Relaxed structures from a DFT study of B substituting for Si at the Σ5 (210)[001] symmetric tilt grain boundary in fluorite NiSi2

They can include metastable forms and reference structures, such as a clean host or a free molecule. Learned potentials proposed many of the starting structures, and made any amorphous part.

A periodic cell (BNi84Si167), relaxed in r2SCAN with the first 42 atoms held:
252
Lattice="10.7722 0 0 5.3861 12.0437 0 0 0 25.7388" pbc="T T T"
Si 12.147 4.046 0.102
Si 4.014 4.057 0.12
Ni 2.696 5.966 0.09
Si 9.455 10.068 0.102
Si 12.093 10.079 0.12
Ni 10.775 11.988 0.09
Si 9.263 4.115 0.163
Si 6.57 10.136 0.163
Si 6.797 3.93 0.279
Si 14.876 9.952 0.279
Ni 10.621 0.058 0.409
Ni 7.928 6.08 0.409
Si 1.195 1.73 1.262
Si 4.316 1.717 1.298
Si 9.155 1.817 1.287
Si 12.395 7.739 1.298
Si 6.462 7.84 1.287
Si 9.274 7.751 1.262
Ni 6.696 1.787 1.36
Ni 4.003 7.809 1.36
Ni 10.716 3.628 1.915
Ni 8.023 9.65 1.915
Ni 5.268 3.761 1.99
Ni 13.347 9.783 1.99
Si 3.988 5.501 23.761
Si 6.817 5.533 23.784
Si 9.336 5.643 23.813
Si 12.13 5.596 23.805
Si 12.068 11.523 23.761
Si 9.437 11.618 23.805
Si 14.896 11.555 23.784
Si 6.643 11.665 23.813
Ni 5.478 3.757 24.126
Ni 10.667 3.772 24.136
Ni 7.974 9.794 24.136
Ni 13.557 9.779 24.126
Si 9.615 1.795 24.716
Si 6.922 7.817 24.716
Si 6.573 1.77 24.83
Si 3.88 7.792 24.83
Si 2.765 2.062 25.245
Si 10.844 8.084 25.245
Si 12.14 5.443 2.311
Si 3.982 5.639 2.295
Si 9.447 11.465 2.31
Si 12.065 11.663 2.294
Si 6.722 5.472 2.425
Si 9.37 5.472 2.358
Si 6.678 11.493 2.359
Si 14.8 11.494 2.425
Ni 2.7 1.208 3.014
Ni 10.778 7.223 3.032
Ni 8.156 1.218 3.224
Ni 5.458 7.236 3.222
Si 6.715 2.991 3.599
Si 14.789 9.009 3.601
Si 4.01 3.027 3.695
Si 9.457 3.016 3.745
Si 12.111 3.006 3.653
Si 6.765 9.029 3.739
Si 9.419 9.025 3.652
Si 12.089 9.045 3.696
Ni 10.736 10.886 4.149
Ni 8.102 4.837 4.195
Ni 2.655 4.862 4.154
Ni 5.409 10.852 4.195
Si 1.381 0.579 4.832
Si 4.021 0.603 4.832
Si 6.734 0.575 4.879
Si 9.47 0.574 4.907
Si 4.037 6.596 4.881
Si 6.769 6.593 4.906
Si 9.468 6.588 4.867
Si 12.096 6.613 4.861
Ni 5.379 2.376 5.489
Ni 10.839 2.371 5.513
Ni 8.148 8.389 5.508
Ni 13.449 8.394 5.493
Si 4.027 4.209 5.996
Si 6.751 4.181 6.001
Si 9.451 4.192 6.018
Si 12.152 4.212 6.018
Si 6.755 10.203 6.007
Si 9.457 10.231 6.004
Si 12.109 10.234 5.99
Si 14.824 10.194 5.994
Ni 8.09 12 6.633
Ni 5.39 5.954 6.677
Ni 10.789 5.957 6.696
Ni 13.482 11.98 6.668
Si 1.377 1.744 7.283
Si 4.061 1.748 7.284
Si 6.753 1.746 7.27
Si 9.447 1.738 7.28
Si 4.03 7.747 7.285
Si 6.771 7.731 7.265
Si 9.465 7.758 7.286
Si 12.135 7.763 7.302
Ni 2.717 3.584 7.788
Ni 8.112 3.573 7.753
Ni 5.411 9.559 7.756
Ni 10.793 9.611 7.775
Si 6.752 11.361 8.416
Si 9.431 11.382 8.425
Si 4.088 5.333 8.509
Si 6.759 5.33 8.473
Si 12.1 5.322 8.513
Si 14.821 11.328 8.461
Si 12.169 11.35 8.485
Si 9.471 5.309 8.555
Ni 5.415 1.09 9.057
Ni 10.783 1.079 9.054
Ni 8.125 7.11 9.055
Ni 13.462 7.1 9.097
Si 6.784 8.934 9.536
Si 1.35 2.933 9.576
Si 6.789 2.92 9.621
Si 9.416 2.91 9.623
Si 4.099 2.964 9.614
Si 4.072 8.929 9.629
Si 9.425 8.962 9.568
Si 12.114 8.972 9.64
Ni 8.09 10.777 10.236
Ni 5.467 4.716 10.27
Ni 13.512 10.718 10.265
Ni 10.771 4.65 10.4
Si 1.318 0.523 10.895
Si 4.106 0.498 10.876
Si 4.059 6.452 10.934
Si 12.142 6.521 10.915
Si 6.629 0.29 10.954
Si 9.604 0.284 11
Si 6.87 6.405 10.975
Si 9.337 6.374 11.078
Ni 8.098 2.007 11.192
Ni 2.705 2.266 11.247
Ni 5.5 8.274 11.246
Ni 10.676 8.269 11.257
Si 6.516 10.263 11.816
Si 12.499 4.262 11.918
Si 9.57 10.253 11.95
Si 5.353 3.952 12.361
Si 13.387 9.977 12.37
B 10.693 3.649 12.639
Si 6.678 1.922 12.926
Si 9.566 1.961 12.902
Ni 5.353 0.007 12.973
Si 4.107 1.954 13.006
Ni 13.51 6.126 12.975
Si 4.042 8.033 12.962
Si 12.138 7.993 12.989
Si 1.342 2.064 13.085
Si 6.809 8.019 13.055
Si 9.425 8.135 13.164
Ni 5.538 12.041 13.218
Ni 8.163 6.204 13.363
Si 6.908 4.381 14.078
Si 9.502 4.388 14.067
Si 7.008 10.256 14.133
Si 14.945 10.373 14.126
Si 3.765 4.312 14.152
Ni 12.185 4.257 14.202
Ni 9.441 10.247 14.224
Si 11.856 10.343 14.178
Ni 8.121 2.442 14.688
Ni 2.815 2.26 14.837
Ni 5.401 8.493 14.811
Ni 10.923 8.32 14.879
Si 12.176 6.411 15.14
Si 4.094 0.381 15.15
Si 6.713 0.625 15.153
Si 9.489 0.629 15.165
Si 4.024 6.632 15.16
Si 1.353 0.574 15.278
Si 6.746 6.645 15.255
Si 9.451 6.637 15.315
Ni 5.38 4.846 15.861
Ni 13.458 10.909 15.875
Ni 10.666 4.834 16.039
Ni 7.995 10.849 16.083
Si 12.131 3.075 16.422
Si 4.067 3.025 16.539
Si 6.738 3.037 16.462
Si 9.391 3.033 16.52
Si 9.442 9.08 16.467
Si 14.792 9.091 16.526
Si 6.7 9.057 16.613
Si 12.165 9.067 16.572
Ni 5.42 1.185 16.988
Ni 10.741 1.22 17.029
Ni 13.494 7.202 16.996
Ni 8.054 7.238 17.078
Si 4.052 5.441 17.683
Si 6.697 5.457 17.686
Si 12.102 5.463 17.71
Si 9.429 11.493 17.731
Si 12.133 11.475 17.697
Si 14.776 11.495 17.696
Si 9.389 5.467 17.756
Si 6.682 11.496 17.759
Ni 2.692 3.67 18.326
Ni 8.019 3.655 18.322
Ni 5.314 9.689 18.375
Ni 10.783 9.692 18.352
Si 4.048 1.833 18.834
Si 6.704 1.82 18.848
Si 9.399 1.845 18.848
Si 1.33 1.865 18.836
Si 12.128 7.844 18.849
Si 4.008 7.836 18.862
Si 6.701 7.869 18.883
Si 9.418 7.882 18.867
Ni 2.687 0.082 19.523
Ni 8.059 0.052 19.505
Ni 5.367 6.067 19.494
Ni 10.771 6.096 19.53
Si 4.014 4.269 20.144
Si 6.705 4.276 20.114
Si 9.406 4.299 20.091
Si 12.116 4.286 20.131
Si 6.716 10.329 20.115
Si 9.42 10.313 20.141
Si 14.774 10.306 20.141
Si 12.102 10.293 20.159
Ni 5.368 2.434 20.624
Ni 10.744 2.466 20.609
Ni 8.052 8.493 20.627
Ni 13.448 8.452 20.637
Si 1.345 0.714 21.326
Si 6.723 0.658 21.304
Si 9.401 0.677 21.292
Si 4.032 6.673 21.302
Si 6.708 6.693 21.29
Si 9.425 6.732 21.329
Si 4.002 0.688 21.359
Si 12.082 6.704 21.362
Ni 2.676 4.909 21.942
Ni 8.071 4.93 21.883
Ni 10.754 10.935 21.946
Ni 5.378 10.959 21.9
Si 6.74 3.064 22.416
Si 9.396 3.104 22.402
Si 6.701 9.129 22.41
Si 14.823 9.085 22.422
Si 4.041 3.057 22.502
Si 12.076 3.093 22.498
Si 9.385 9.115 22.506
Si 12.116 9.078 22.507
Ni 2.653 1.313 23.131
Ni 8.069 1.273 23.109
Ni 5.377 7.292 23.106
Ni 10.732 7.334 23.134

A periodic cell (BNi84Si167), relaxed in r2SCAN with the first 42 atoms held:
252
Lattice="10.7722 0 0 5.3861 12.0437 0 0 0 25.7388" pbc="T T T"
Si 12.147 4.046 0.102
Si 4.014 4.057 0.12
Ni 2.696 5.966 0.09
Si 9.455 10.068 0.102
Si 12.093 10.079 0.12
Ni 10.775 11.988 0.09
Si 9.263 4.115 0.163
Si 6.57 10.136 0.163
Si 6.797 3.93 0.279
Si 14.876 9.952 0.279
Ni 10.621 0.058 0.409
Ni 7.928 6.08 0.409
Si 1.195 1.73 1.262
Si 4.316 1.717 1.298
Si 9.155 1.817 1.287
Si 12.395 7.739 1.298
Si 6.462 7.84 1.287
Si 9.274 7.751 1.262
Ni 6.696 1.787 1.36
Ni 4.003 7.809 1.36
Ni 10.716 3.628 1.915
Ni 8.023 9.65 1.915
Ni 5.268 3.761 1.99
Ni 13.347 9.783 1.99
Si 3.988 5.501 23.761
Si 6.817 5.533 23.784
Si 9.336 5.643 23.813
Si 12.13 5.596 23.805
Si 12.068 11.523 23.761
Si 9.437 11.618 23.805
Si 14.896 11.555 23.784
Si 6.643 11.665 23.813
Ni 5.478 3.757 24.126
Ni 10.667 3.772 24.136
Ni 7.974 9.794 24.136
Ni 13.557 9.779 24.126
Si 9.615 1.795 24.716
Si 6.922 7.817 24.716
Si 6.573 1.77 24.83
Si 3.88 7.792 24.83
Si 2.765 2.062 25.245
Si 10.844 8.084 25.245
Si 12.138 5.446 2.312
Si 3.984 5.642 2.293
Si 9.444 11.47 2.309
Si 12.063 11.665 2.295
Si 6.72 5.475 2.429
Si 9.37 5.473 2.364
Si 6.679 11.497 2.362
Si 14.799 11.498 2.427
Ni 2.698 1.214 3.019
Ni 10.777 7.235 3.015
Ni 8.152 1.222 3.226
Ni 5.458 7.244 3.225
Si 6.714 2.998 3.602
Si 14.793 9.02 3.602
Si 4.009 3.034 3.697
Si 9.452 3.022 3.745
Si 12.11 3.013 3.656
Si 6.759 9.043 3.741
Si 9.418 9.035 3.652
Si 12.085 9.057 3.695
Ni 8.1 4.844 4.21
Ni 2.655 4.872 4.154
Ni 5.408 10.868 4.202
Ni 10.732 10.897 4.151
Si 1.381 0.595 4.844
Si 4.02 0.618 4.841
Si 9.461 6.616 4.841
Si 12.1 6.637 4.836
Si 6.729 0.588 4.884
Si 9.463 0.587 4.913
Si 4.034 6.61 4.882
Si 6.768 6.607 4.911
Ni 5.378 2.392 5.495
Ni 10.832 2.387 5.518
Ni 8.141 8.411 5.512
Ni 13.452 8.413 5.492
Si 4.026 4.226 5.997
Si 6.743 4.194 6.013
Si 9.449 4.207 6.026
Si 12.146 4.232 6.013
Si 6.757 10.233 6.015
Si 14.818 10.217 5.999
Si 9.453 10.257 6.01
Si 12.106 10.252 5.992
Ni 10.79 6.001 6.645
Ni 5.387 5.976 6.684
Ni 8.093 12.029 6.654
Ni 13.47 11.998 6.68
Si 1.369 1.772 7.294
Si 4.061 1.782 7.301
Si 6.741 1.766 7.288
Si 9.442 1.752 7.281
Si 4.039 7.785 7.284
Si 6.752 7.766 7.26
Si 9.458 7.787 7.282
Si 12.136 7.798 7.3
Ni 2.707 3.613 7.787
Ni 8.107 3.58 7.784
Ni 5.407 9.602 7.761
Ni 10.792 9.639 7.779
Si 9.448 5.371 8.445
Si 6.744 11.4 8.438
Si 9.438 11.415 8.448
Si 6.739 5.336 8.482
Si 4.074 5.358 8.512
Si 12.123 5.391 8.45
Si 12.16 11.386 8.51
Si 14.814 11.366 8.483
Ni 5.413 1.133 9.087
Ni 10.771 1.123 9.073
Ni 8.097 7.132 9.056
Ni 13.481 7.151 9.094
Si 6.765 8.96 9.541
Si 1.337 2.989 9.581
Si 4.054 2.981 9.645
Si 9.444 2.964 9.616
Si 4.067 8.983 9.639
Si 9.421 9 9.563
Si 12.127 9.014 9.646
Si 6.787 2.943 9.672
Ni 10.772 4.78 10.236
Ni 8.08 10.791 10.238
Ni 5.432 4.725 10.271
Ni 13.511 10.77 10.281
Si 1.275 0.516 10.926
Si 4.092 0.53 10.892
Si 6.739 0.46 10.946
Si 4.047 6.466 10.941
Si 12.164 6.544 10.908
Si 9.526 0.421 11.009
Si 6.806 6.438 10.956
Si 9.349 6.501 10.963
Ni 2.626 2.284 11.27
Ni 8.193 2.276 11.329
Ni 5.476 8.307 11.254
Ni 10.692 8.297 11.254
Si 6.545 10.26 11.839
Si 12.288 4.254 11.974
Si 9.559 10.26 11.952
Si 9.264 4.273 12.106
Si 5.379 3.962 12.381
Si 13.38 9.995 12.38
Ni 5.352 0.018 12.92
Si 4.105 1.975 12.989
Si 6.677 1.956 12.995
Ni 2.735 6.104 12.954
Si 4.025 8.023 12.975
Si 6.826 7.99 13.04
Si 12.152 7.984 12.993
Si 9.554 1.962 13.135
Ni 8.144 6.108 13.126
Si 9.394 8.105 13.146
Si 1.346 2.045 13.156
Ni 5.54 12.022 13.2
B 10.731 3.632 13.339
Si 7.016 4.302 14.092
Si 14.956 10.349 14.132
Si 3.857 4.302 14.174
Si 6.977 10.243 14.161
Ni 9.433 10.234 14.219
Si 11.825 10.326 14.167
Ni 12.349 4.269 14.284
Ni 8.001 2.293 14.823
Ni 5.424 8.455 14.803
Ni 2.858 2.229 14.857
Ni 10.893 8.29 14.857
Si 12.161 6.403 15.15
Si 4.106 0.352 15.156
Si 6.659 0.524 15.201
Si 9.456 0.565 15.241
Si 9.432 6.484 15.19
Si 4.023 6.616 15.181
Si 6.798 6.582 15.198
Si 1.356 0.554 15.287
Ni 5.403 4.84 15.877
Ni 13.454 10.82 15.895
Ni 10.707 4.762 15.981
Ni 8.005 10.822 16.087
Si 1.374 3.027 16.435
Si 6.718 3.019 16.531
Si 9.377 3.009 16.509
Si 9.445 9.027 16.451
Si 14.805 9.031 16.53
Si 4.091 3.006 16.559
Si 6.71 9.024 16.61
Si 12.141 9.005 16.568
Ni 5.397 1.145 17.044
Ni 8.074 7.2 17.041
Ni 13.488 7.168 17.017
Ni 10.756 1.176 17.05
Si 4.059 5.416 17.687
Si 6.713 5.44 17.691
Si 9.409 5.414 17.683
Si 12.1 5.412 17.685
Si 12.134 11.437 17.707
Si 14.78 11.453 17.706
Si 6.695 11.459 17.775
Si 9.415 11.453 17.752
Ni 2.707 3.635 18.34
Ni 8.026 3.642 18.356
Ni 5.326 9.653 18.378
Ni 10.779 9.661 18.354
Si 1.336 1.834 18.849
Si 9.408 1.834 18.841
Si 9.416 7.844 18.844
Si 12.127 7.815 18.848
Si 4.043 1.798 18.865
Si 6.708 1.804 18.867
Si 4.007 7.81 18.866
Si 6.72 7.83 18.862
Ni 8.067 0.035 19.506
Ni 5.37 6.047 19.502
Ni 10.768 6.062 19.502
Ni 2.681 0.05 19.55
Si 4.02 4.251 20.149
Si 6.711 4.263 20.126
Si 9.407 4.285 20.098
Si 12.12 4.269 20.127
Si 6.713 10.301 20.122
Si 9.422 10.287 20.143
Si 14.781 10.286 20.139
Si 12.1 10.276 20.155
Ni 5.373 2.421 20.64
Ni 10.748 2.452 20.615
Ni 13.446 8.439 20.637
Ni 8.056 8.466 20.619
Si 6.729 0.644 21.305
Si 1.341 0.698 21.336
Si 9.405 0.664 21.291
Si 4.035 6.663 21.302
Si 6.707 6.679 21.294
Si 9.432 6.711 21.313
Si 12.078 6.689 21.348
Si 4.003 0.675 21.365
Ni 2.676 4.904 21.941
Ni 8.073 4.923 21.898
Ni 5.375 10.942 21.906
Ni 10.756 10.925 21.947
Si 6.743 3.057 22.423
Si 9.4 3.099 22.401
Si 6.705 9.114 22.407
Si 14.818 9.074 22.423
Si 4.041 3.052 22.506
Si 12.077 3.089 22.499
Si 9.385 9.105 22.502
Si 12.12 9.07 22.505
Ni 2.653 1.311 23.134
Ni 8.072 1.268 23.109
Ni 5.377 7.289 23.11
Ni 10.733 7.328 23.127

A periodic cell (BNi84Si167), relaxed in r2SCAN with the first 42 atoms held:
252
Lattice="10.7722 0 0 5.3861 12.0437 0 0 0 25.7388" pbc="T T T"
Si 12.147 4.046 0.102
Si 4.014 4.057 0.12
Ni 2.696 5.966 0.09
Si 9.455 10.068 0.102
Si 12.093 10.079 0.12
Ni 10.775 11.988 0.09
Si 9.263 4.115 0.163
Si 6.57 10.136 0.163
Si 6.797 3.93 0.279
Si 14.876 9.952 0.279
Ni 10.621 0.058 0.409
Ni 7.928 6.08 0.409
Si 1.195 1.73 1.262
Si 4.316 1.717 1.298
Si 9.155 1.817 1.287
Si 12.395 7.739 1.298
Si 6.462 7.84 1.287
Si 9.274 7.751 1.262
Ni 6.696 1.787 1.36
Ni 4.003 7.809 1.36
Ni 10.716 3.628 1.915
Ni 8.023 9.65 1.915
Ni 5.268 3.761 1.99
Ni 13.347 9.783 1.99
Si 3.988 5.501 23.761
Si 6.817 5.533 23.784
Si 9.336 5.643 23.813
Si 12.13 5.596 23.805
Si 12.068 11.523 23.761
Si 9.437 11.618 23.805
Si 14.896 11.555 23.784
Si 6.643 11.665 23.813
Ni 5.478 3.757 24.126
Ni 10.667 3.772 24.136
Ni 7.974 9.794 24.136
Ni 13.557 9.779 24.126
Si 9.615 1.795 24.716
Si 6.922 7.817 24.716
Si 6.573 1.77 24.83
Si 3.88 7.792 24.83
Si 2.765 2.062 25.245
Si 10.844 8.084 25.245
Si 12.137 5.444 2.31
Si 3.983 5.641 2.294
Si 9.446 11.466 2.312
Si 12.061 11.662 2.295
Si 6.72 5.473 2.426
Si 9.37 5.472 2.362
Si 6.676 11.493 2.364
Si 14.8 11.495 2.429
Ni 2.698 1.208 3.016
Ni 10.777 7.232 3.017
Ni 8.149 1.213 3.235
Ni 5.457 7.241 3.224
Si 6.711 2.991 3.604
Si 14.792 9.017 3.603
Si 4.011 3.024 3.698
Si 9.451 3.014 3.742
Si 12.107 3.003 3.654
Si 6.758 9.04 3.741
Si 9.416 9.031 3.653
Si 12.087 9.052 3.697
Ni 2.653 4.861 4.146
Ni 8.099 4.84 4.202
Ni 5.406 10.861 4.206
Ni 10.732 10.888 4.153
Si 1.384 0.584 4.844
Si 4.018 0.605 4.84
Si 9.461 6.608 4.841
Si 12.103 6.628 4.834
Si 6.731 0.57 4.901
Si 9.453 0.568 4.928
Si 4.029 6.599 4.877
Si 6.765 6.598 4.909
Ni 5.376 2.377 5.497
Ni 10.829 2.373 5.514
Ni 8.137 8.404 5.512
Ni 13.454 8.403 5.488
Si 4.018 4.208 5.993
Si 6.739 4.182 6.002
Si 9.451 4.198 6.013
Si 12.149 4.214 6.007
Si 6.749 10.222 6.024
Si 9.459 10.243 6.017
Si 12.103 10.236 6.001
Si 14.818 10.205 6.013
Ni 10.798 5.988 6.641
Ni 5.374 5.959 6.673
Ni 8.097 12.011 6.652
Ni 13.463 11.968 6.716
Si 1.358 1.738 7.293
Si 6.737 1.742 7.296
Si 9.438 1.72 7.271
Si 4.073 1.752 7.312
Si 4.035 7.772 7.286
Si 6.735 7.753 7.253
Si 9.464 7.777 7.274
Si 12.141 7.789 7.301
Ni 2.705 3.578 7.785
Ni 8.105 3.57 7.759
Ni 5.398 9.591 7.778
Ni 10.8 9.622 7.793
Si 9.451 5.358 8.426
Si 12.128 5.368 8.443
Si 6.748 11.383 8.441
Si 9.441 11.401 8.449
Si 4.07 5.334 8.506
Si 6.729 5.318 8.464
Si 12.189 11.33 8.594
Si 14.774 11.307 8.564
Ni 8.084 7.114 9.022
Ni 5.432 1.099 9.111
Ni 10.749 1.074 9.072
Ni 13.48 7.13 9.085
Si 9.448 2.92 9.548
Si 6.774 8.95 9.538
Si 1.324 2.951 9.57
Si 4.052 2.959 9.648
Si 9.402 8.99 9.553
Si 6.787 2.925 9.652
Si 4.077 8.935 9.682
Si 12.117 8.976 9.687
Ni 10.778 4.752 10.239
Ni 8.09 10.793 10.245
Ni 5.432 4.705 10.265
Ni 13.503 10.64 10.442
Si 1.27 0.502 10.922
Si 4.101 0.528 10.908
Si 4.04 6.452 10.937
Si 9.334 6.5 10.909
Si 12.154 6.553 10.892
Si 9.511 0.304 11.049
Si 6.747 0.368 11.008
Si 6.833 6.383 10.951
Ni 8.196 2.233 11.278
Ni 2.609 2.276 11.264
Ni 5.531 8.254 11.263
Ni 10.641 8.277 11.252
Si 9.241 4.218 11.847
Si 6.542 10.246 11.843
Si 12.292 4.275 11.956
Si 9.598 10.286 11.961
Si 5.311 3.965 12.376
B 13.429 9.785 12.526
Si 3.973 8.114 12.894
Si 12.187 8.103 12.913
Ni 5.41 0.059 13.01
Si 9.6 1.931 13.039
Si 4.071 1.97 12.997
Si 6.705 1.996 12.97
Ni 13.465 6.139 12.954
Si 6.899 7.937 13.036
Si 1.272 2.105 13.14
Si 9.36 8.125 13.147
Ni 5.494 11.968 13.224
Ni 8.227 5.971 13.252
Si 11.999 10.329 14.014
Si 14.823 10.336 13.989
Si 6.884 4.312 14.128
Si 7.02 10.235 14.14
Si 9.682 4.234 14.158
Si 3.752 4.332 14.151
Ni 12.159 4.262 14.215
Ni 9.466 10.265 14.216
Ni 5.414 8.453 14.746
Ni 2.795 2.272 14.849
Ni 8.137 2.412 14.781
Ni 10.925 8.321 14.814
Si 4.095 0.398 15.144
Si 6.707 0.582 15.148
Si 12.184 6.443 15.115
Si 4.011 6.639 15.125
Si 9.482 0.555 15.203
Si 6.765 6.601 15.211
Si 1.344 0.549 15.262
Si 9.46 6.606 15.269
Ni 5.37 4.835 15.869
Ni 13.463 10.862 15.856
Ni 10.709 4.831 16.076
Ni 8.013 10.846 16.076
Si 9.463 9.07 16.426
Si 1.363 3.048 16.458
Si 4.068 3.008 16.544
Si 6.736 3.031 16.504
Si 12.155 9.047 16.526
Si 14.819 9.067 16.479
Si 9.407 3.025 16.596
Si 6.695 9.046 16.572
Ni 5.424 1.171 16.999
Ni 8.06 7.228 17.034
Ni 13.505 7.204 16.991
Ni 10.753 1.195 17.051
Si 4.053 5.437 17.683
Si 6.697 5.455 17.684
Si 12.133 5.465 17.727
Si 12.136 11.45 17.675
Si 9.434 11.478 17.733
Si 14.777 11.468 17.682
Si 9.391 5.465 17.755
Si 6.701 11.48 17.759
Ni 2.706 3.655 18.344
Ni 10.786 9.675 18.335
Ni 8.02 3.661 18.359
Ni 5.328 9.678 18.354
Si 4.056 1.819 18.843
Si 4.013 7.837 18.848
Si 12.137 7.843 18.833
Si 9.418 7.874 18.842
Si 1.341 1.849 18.852
Si 6.706 1.812 18.854
Si 9.4 1.833 18.862
Si 6.712 7.859 18.855
Ni 8.06 0.039 19.492
Ni 2.697 0.07 19.532
Ni 5.37 6.067 19.495
Ni 10.775 6.094 19.527
Si 4.024 4.266 20.149
Si 6.704 4.278 20.129
Si 9.412 4.303 20.108
Si 12.118 4.282 20.134
Si 6.718 10.321 20.106
Si 9.428 10.302 20.133
Si 12.1 10.283 20.146
Si 14.783 10.296 20.124
Ni 5.374 2.429 20.632
Ni 10.745 2.461 20.614
Ni 8.055 8.484 20.612
Ni 13.452 8.45 20.63
Si 6.728 0.649 21.299
Si 1.348 0.707 21.327
Si 9.4 0.667 21.287
Si 4.036 6.673 21.298
Si 6.709 6.693 21.288
Si 9.429 6.73 21.325
Si 4.007 0.682 21.362
Si 12.085 6.705 21.359
Ni 2.678 4.909 21.942
Ni 8.073 4.933 21.895
Ni 10.758 10.929 21.943
Ni 5.378 10.952 21.893
Si 6.744 3.063 22.42
Si 9.396 3.103 22.404
Si 6.704 9.124 22.403
Si 14.822 9.083 22.419
Si 4.041 3.055 22.503
Si 12.078 3.092 22.501
Si 9.386 9.113 22.501
Si 12.122 9.075 22.502
Ni 2.654 1.312 23.132
Ni 8.07 1.271 23.106
Ni 5.377 7.293 23.107
Ni 10.733 7.333 23.132
